Relaxed surfaces of LaClCs2Sb4O12 (R-3)

Miller indices refer to the conventional cell with roughly a = 5.3 Å, c = 43.2 Å. A slab's termination, or an adsorbate's site, needn't be the most stable one. Unless it was free, the lattice is the bulk crystal's, which may come from another functional.

A (0001) slab (2 Cl, 4 Cs, 2 La, 24 O and 8 Sb atoms), relaxed in r2SCAN+rVV10:
40
Lattice="5.2826 0 0 0 9.1497 0 0 0 31.7793" pbc="T T F"
Cl 5.267 9.089 8.606
Cs 2.627 1.421 9.874
Cs 0.016 6.191 9.982
O 4.62 1.52 12.216
O 1.634 3.264 12.185
O 4.277 4.373 12.193
O 2.007 6.108 12.201
O 4.295 7.808 12.232
O 1.658 8.947 12.223
Sb 0.007 0.002 13.246
Sb 5.277 3.048 13.236
Sb 2.635 4.572 13.242
Sb 2.647 7.625 13.268
O 0.667 1.532 14.418
O 3.627 3.241 14.413
O 0.981 4.388 14.409
O 3.293 6.089 14.429
O 0.996 7.819 14.434
O 3.645 8.954 14.438
La 2.641 1.525 15.89
La 0 6.1 15.89
O 1.637 3.246 17.342
O 4.287 4.381 17.345
O 4.616 1.518 17.361
O 1.99 6.111 17.35
O 4.301 7.811 17.371
O 1.656 8.958 17.366
Sb 0.005 0.002 18.543
Sb 5.276 3.048 18.533
Sb 2.635 4.574 18.511
Sb 2.647 7.628 18.537
O 0.987 4.392 19.547
O 0.662 1.53 19.564
O 3.624 3.253 19.557
O 3.276 6.092 19.578
O 1.005 7.827 19.586
O 3.649 8.936 19.594
Cs 5.267 6.008 21.797
Cs 2.655 1.629 21.906
Cl 0.016 3.11 23.173

A (1 0 -1 10) slab (4 Cl, 8 Cs, 4 La, 48 O and 16 Sb atoms), relaxed in r2SCAN+rVV10 with the first 32 atoms held:
80
Lattice="5.2826 0 0 0 21.6723 0 0 0 28.8593" pbc="T T F"
Sb 2.641 2.946 12.033
O 4.634 15.837 12.141
O 3.636 4.619 12.239
Sb 0 17.648 12.497
O 0.991 19.423 12.613
La 0 0 12.804
Cl 2.641 10.836 12.804
O 4.292 2.249 12.995
Sb 0 4.025 13.111
O 1.647 17.054 13.37
O 0.648 5.835 13.467
Sb 2.641 18.726 13.576
Cs 2.641 14.228 13.738
O 1.648 3.051 13.805
O 3.299 20.633 13.835
O 4.284 17.844 14.168
O 3.64 7.047 14.691
O 4.625 4.258 15.024
O 0.993 0.168 15.055
Cs 0 10.663 15.122
Sb 0 6.165 15.284
O 1.993 19.056 15.392
O 0.995 7.838 15.489
Sb 2.641 20.867 15.748
O 3.632 0.97 15.864
La 2.641 3.219 16.055
Cl 0 14.055 16.055
O 1.651 5.469 16.246
Sb 2.641 7.244 16.362
O 4.288 20.273 16.621
O 3.29 9.054 16.718
Sb 0 0.273 16.826
O 3.607 0.462 8.206
O 2.352 12.971 8.265
O 4.608 19.452 8.562
O 1.318 15.804 8.739
O 0.904 1.192 8.817
Cs 5.214 4.409 8.806
Sb 5.15 21.193 8.985
Sb 2.735 14.453 9.254
O 3.822 16.211 9.321
La 2.697 18.257 9.557
Cl 0.039 7.574 9.711
Sb 2.55 0.775 9.824
O 1.628 20.625 9.791
Cs 0.459 11.148 9.932
O 4.446 13.866 10.054
O 3.186 2.606 10.151
Sb 0.147 15.523 10.33
O 0.71 17.478 10.661
O 4.2 21.554 10.663
O 1.735 14.531 10.945
O 0.988 3.807 11.437
O 1.914 1.061 11.726
O 3.615 18.611 11.777
Cs 2.673 7.57 11.867
Cs 5.251 17.321 16.993
O 0.727 2.158 17.133
O 4.309 6.28 17.083
O 1.653 21.084 17.422
O 0.906 10.361 17.914
O 3.724 3.337 18.196
O 1.931 7.414 18.199
Sb 2.495 9.368 18.529
O 4.737 0.613 18.709
O 3.478 11.025 18.805
Cs 2.183 13.744 18.927
Sb 0.091 2.444 19.036
O 1.014 4.266 19.068
Cl 2.602 17.317 19.149
La 5.227 6.635 19.302
O 4.102 8.68 19.538
Sb 5.189 10.438 19.605
Sb 2.774 3.698 19.875
O 1.737 2.027 20.042
O 1.323 9.087 20.12
Cs 2.71 20.482 20.054
O 3.316 5.439 20.297
O 0.289 11.92 20.594
O 4.316 2.758 20.653
